Relaxed structures: R-3m RbLuSe2(11-20) on Fd-3m Ge(110)

2 cells of RbLuSe2(11-20) on 5 of Ge(110), with [1-100] along [1-1-2]; the film is strained by +3.5% and −2.7% in the plane and −0.7% along its normal. The learned potential PET-MAD placed the film on the substrate, for up to three pairs of terminations. DFT then relaxed up to 6 Å on each side of the interface, with the rest of the substrate held and the rest of the film rigid, and the same atoms of each slab alone.

The interface (110 Ge, 10 H, 18 Lu, 18 Rb and 36 Se atoms), relaxed in r2SCAN+rVV10:
192
Lattice="4.0008 5.658 0 -12.0024 11.316 0 0 0 53.76" pbc="T T F"
H 0.011 1.942 6.783
H -1.999 5.136 6.779
H 2.002 5.136 6.779
H -7.991 7.6 6.783
H -3.99 7.6 6.783
H 0.011 7.6 6.783
H -10.001 10.793 6.779
H -6 10.793 6.779
H -1.999 10.793 6.779
H -7.991 13.258 6.783
Ge 0.004 2.852 8.025
Ge -1.997 4.229 8.025
Ge 2.004 4.229 8.025
Ge -7.998 8.509 8.025
Ge -3.997 8.509 8.025
Ge 0.004 8.51 8.025
Ge -9.998 9.887 8.025
Ge -5.997 9.887 8.025
Ge -1.997 9.887 8.025
Ge -7.998 14.167 8.025
Ge 0.004 1.418 9.996
Ge -5.998 5.659 9.997
Ge -1.997 5.659 9.997
Ge 2.004 5.659 9.997
Ge -3.997 7.076 9.996
Ge 0.004 7.076 9.996
Ge -9.998 11.317 9.997
Ge -5.998 11.317 9.997
Ge -7.998 12.734 9.996
Ge -3.997 12.734 9.996
Ge 0.002 2.829 11.999
Ge -1.998 4.246 11.998
Ge 2.003 4.246 11.998
Ge -8 8.487 11.999
Ge -3.999 8.487 11.999
Ge 0.002 8.487 11.999
Ge -9.999 9.904 11.998
Ge -5.999 9.904 11.998
Ge -1.998 9.904 11.998
Ge -8 14.145 11.999
Ge 0 1.415 13.999
Ge -6.001 5.658 13.999
Ge -2 5.658 13.999
Ge 2 5.658 13.999
Ge -4.001 7.072 13.999
Ge 0 7.072 13.999
Ge -10.002 11.316 13.999
Ge -6.001 11.316 13.999
Ge -8.002 12.73 13.999
Ge -4.001 12.73 13.999
Ge 0 2.829 16
Ge -2 4.244 16
Ge 2 4.244 16
Ge -8.002 8.487 16
Ge -4.001 8.487 16
Ge 0 8.487 16
Ge -10.002 9.901 16
Ge -6.001 9.901 16
Ge -2 9.902 16
Ge -8.002 14.145 16
Ge 0 1.415 18
Ge -6.001 5.658 18
Ge -2 5.658 18
Ge 2 5.658 18
Ge -4.001 7.072 18
Ge 0 7.072 18
Ge -10.002 11.316 18
Ge -6.001 11.316 18
Ge -8.002 12.73 18
Ge -4.001 12.73 18
Ge 0 2.829 20.001
Ge -2 4.244 20.001
Ge 2 4.244 20.001
Ge -8.002 8.487 20.001
Ge -4.001 8.487 20.001
Ge 0 8.487 20.001
Ge -10.002 9.901 20.001
Ge -6.001 9.901 20.001
Ge -2 9.902 20.001
Ge -8.002 14.145 20.001
Ge 0 1.415 22.001
Ge -6.001 5.658 22.001
Ge -2 5.658 22.001
Ge 2 5.658 22.001
Ge -4.001 7.072 22.001
Ge 0 7.072 22.001
Ge -10.002 11.316 22.001
Ge -6.001 11.316 22.001
Ge -8.002 12.73 22.001
Ge -4.001 12.73 22.001
Ge -0.028 2.749 24.029
Ge -1.996 4.21 23.965
Ge 1.957 4.203 24.032
Ge 0.028 8.431 24.039
Ge -8.017 8.526 23.972
Ge -3.999 8.548 23.962
Ge -6.016 9.936 23.995
Ge -1.947 9.894 23.985
Ge -10.001 9.956 24.045
Ge -8.001 14.173 24.012
Ge -1.998 5.645 25.917
Ge -6.015 5.691 25.932
Ge -3.986 7.076 25.932
Ge -4.004 12.717 25.913
Ge -0.096 1.311 26.023
Ge -6.041 11.366 25.973
Ge 1.965 5.468 26.146
Ge 0.028 6.981 26.053
Ge -9.965 11.399 26.074
Ge -7.986 12.881 26.091
Ge -3.921 9.053 27.34
Ge -7.805 8.52 27.848
Ge -0.031 8.7 27.795
Ge -1.984 4.425 27.975
Ge -9.864 9.814 27.98
Ge -0.312 2.495 28.113
Ge 1.801 3.77 28.069
Ge -5.942 10.11 28.11
Ge -1.964 10.193 28.136
Ge -7.867 13.921 28.371
Rb -3.873 6.963 29.767
Se -3.791 12.954 29.992
Se -8.953 10.911 30.149
Se -0.349 8.082 30.218
Lu -6.406 12.03 30.28
Rb -8.102 16.67 30.277
Se 0.87 4.484 30.428
Lu -1.775 3.418 30.499
Rb -2.177 10.475 31.852
Se -5.601 10.138 32.149
Lu -8.18 9.107 32.213
Rb -10.025 13.352 32.249
Se -2.545 5.338 32.307
Lu 0.078 6.315 32.335
Se -6.787 13.825 32.327
Se -1.329 1.64 32.519
Se -7.49 7.262 34.225
Rb -4.093 7.743 34.184
Se -0.67 8.191 34.288
Se -8.707 10.944 34.297
Lu -6.102 11.942 34.303
Lu -2.056 3.513 34.401
Se 0.575 4.471 34.375
Rb -8.07 16.174 34.361
Se -1.45 1.607 36.357
Se -2.703 5.358 36.357
Lu -0.078 6.309 36.358
Lu -8.079 9.138 36.358
Se -5.451 10.094 36.357
Rb -2.076 10.558 36.357
Rb -10.078 13.387 36.357
Se -6.704 13.845 36.357
Lu -2.078 3.48 38.399
Se 0.551 4.436 38.399
Se -7.451 7.265 38.399
Rb -4.077 7.729 38.399
Se -0.702 8.187 38.399
Se -8.704 11.016 38.399
Lu -6.079 11.967 38.399
Rb -8.078 16.216 38.399
Se -1.45 1.607 40.44
Se -2.703 5.358 40.44
Lu -0.078 6.309 40.44
Lu -8.079 9.138 40.44
Se -5.451 10.094 40.44
Rb -2.076 10.558 40.44
Rb -10.078 13.387 40.44
Se -6.704 13.845 40.44
Lu -2.077 3.481 42.406
Lu -6.078 11.968 42.406
Se 0.527 4.465 42.505
Se -7.474 7.294 42.505
Rb -4.074 7.727 42.469
Se -0.677 8.156 42.505
Se -8.679 10.985 42.505
Rb -8.075 16.215 42.469
Se -1.418 1.527 44.468
Se -2.73 5.439 44.472
Se -5.419 10.014 44.468
Se -6.73 13.926 44.472
Lu -0.075 6.312 44.688
Lu -8.077 9.141 44.688
Rb -2.073 10.554 44.709
Rb -10.074 13.383 44.709
Lu -2.074 3.482 46.147
Lu -6.074 11.969 46.147
Se 0.371 4.372 46.686
Se -7.63 7.201 46.686
Se -0.519 8.249 46.688
Se -8.52 11.078 46.688
Rb -4.078 7.725 46.96
Rb -8.079 16.212 46.96

The strained slab of R-3m RbLuSe2(11-20) alone (18 Lu, 18 Rb and 36 Se atoms), relaxed in r2SCAN+rVV10:
72
Lattice="4.0008 5.658 0 -12.0024 11.316 0 0 0 30.24" pbc="T T F"
Rb -4.081 7.722 6.543
Rb -8.082 16.209 6.543
Se 0.36 4.378 6.848
Se -7.642 7.207 6.848
Se -0.516 8.241 6.849
Se -8.518 11.069 6.849
Lu -2.078 3.48 7.38
Lu -6.079 11.967 7.38
Lu -0.078 6.309 8.839
Lu -8.08 9.138 8.839
Rb -2.078 10.553 8.822
Rb -10.08 13.382 8.822
Se -1.433 1.538 9.058
Se -2.723 5.422 9.058
Se -5.434 10.025 9.058
Se -6.724 13.909 9.058
Se 0.513 4.477 11.015
Se -7.488 7.306 11.015
Se -0.67 8.141 11.016
Se -8.672 10.97 11.016
Lu -2.079 3.48 11.126
Rb -4.079 7.724 11.052
Lu -6.08 11.967 11.126
Rb -8.079 16.211 11.052
Se -1.452 1.605 13.079
Se -2.705 5.356 13.079
Lu -0.08 6.307 13.079
Lu -8.082 9.136 13.079
Se -5.453 10.092 13.079
Rb -2.079 10.556 13.079
Rb -10.08 13.384 13.079
Se -6.706 13.842 13.079
Lu -2.081 3.478 15.12
Se 0.548 4.434 15.12
Se -7.453 7.263 15.12
Rb -4.079 7.726 15.12
Se -0.705 8.184 15.12
Se -8.706 11.013 15.12
Lu -6.081 11.965 15.12
Rb -8.08 16.213 15.12
Se -1.452 1.605 17.162
Se -2.705 5.356 17.162
Lu -0.08 6.307 17.162
Lu -8.082 9.136 17.162
Se -5.453 10.092 17.162
Rb -2.079 10.556 17.162
Rb -10.08 13.384 17.162
Se -6.706 13.842 17.162
Lu -2.079 3.479 19.127
Lu -6.08 11.966 19.127
Se 0.525 4.463 19.227
Se -7.477 7.292 19.227
Rb -4.077 7.725 19.191
Se -0.679 8.154 19.226
Se -8.681 10.983 19.226
Rb -8.077 16.212 19.191
Se -1.42 1.525 21.19
Se -2.732 5.437 21.193
Se -5.421 10.012 21.19
Se -6.733 13.924 21.193
Lu -0.078 6.309 21.41
Lu -8.079 9.139 21.41
Rb -2.075 10.552 21.431
Rb -10.077 13.381 21.431
Lu -2.076 3.48 22.869
Lu -6.077 11.967 22.869
Se 0.369 4.37 23.408
Se -7.633 7.199 23.408
Se -0.521 8.247 23.409
Se -8.523 11.076 23.409
Rb -4.08 7.723 23.682
Rb -8.081 16.21 23.682
